Relaxed crystal structures

CsZr2Te6 (Immm), relaxed in r2SCAN+rVV10:
{"group": "Immm", "cell": {"a": 4.052, "b": 5.978, "c": 24.732}, "sites": [["Cs", "2c", 0.5, 0.5, 0], ["Zr", "4j", 0.5, 0, 0.1826], ["Te", "4i", 0, 0, 0.2695], ["Te", "8l", 0, 0.2443, 0.1157]]}

CsZr2Te6 (Immm), relaxed in LDA:
{"group": "Immm", "cell": {"a": 3.943, "b": 5.895, "c": 24.256}, "sites": [["Cs", "2c", 0.5, 0.5, 0], ["Zr", "4j", 0.5, 0, 0.1821], ["Te", "4i", 0, 0, 0.2707], ["Te", "8l", 0, 0.246, 0.1152]]}

BaZr2SbTe5 (Imm2), relaxed in r2SCAN+rVV10:
{"group": "Imm2", "cell": {"a": 4.081, "b": 6.042, "c": 22.701}, "sites": [["Ba", "2a", 0, 0, 0.5], ["Zr", "2b", 0.5, 0, 0.178], ["Zr", "2b", 0.5, 0, 0.8236], ["Sb", "2a", 0, 0, 0.2722], ["Te", "2a", 0, 0, 0.7301], ["Te", "4d", 0, 0.2451, 0.1039], ["Te", "4d", 0, 0.2456, 0.8951]]}

TlZrTe3 (Pmmn), relaxed in r2SCAN+rVV10:
{"group": "Pmmn", "origin": 2, "cell": {"a": 3.975, "b": 5.97, "c": 12.603}, "sites": [["Tl", "2b", 0.25, 0.75, 0.9917], ["Zr", "2a", 0.25, 0.25, 0.6326], ["Te", "2b", 0.25, 0.75, 0.5396], ["Te", "4e", 0.25, 0.5028, 0.2351]]}

NaZr2Te6 (Pmm2), relaxed in r2SCAN+rVV10:
{"group": "Pmm2", "cell": {"a": 4.021, "b": 5.992, "c": 11.339}, "sites": [["Na", "1b", 0, 0.5, 0.964], ["Zr", "1a", 0, 0, 0.6438], ["Zr", "1d", 0.5, 0.5, 0.3488], ["Te", "1b", 0, 0.5, 0.54], ["Te", "1c", 0.5, 0, 0.4545], ["Te", "2h", 0.5, 0.2439, 0.7912], ["Te", "2g", 0, 0.2522, 0.2045]]}

Zr4CoP (P4/mcc), relaxed in r2SCAN+rVV10:
{"group": "P4/mcc", "cell": {"a": 6.37, "c": 5.44}, "sites": [["Zr", "8m", 0.159, 0.3309, 0], ["Co", "2a", 0, 0, 0.25], ["P", "2c", 0.5, 0.5, 0.25]]}
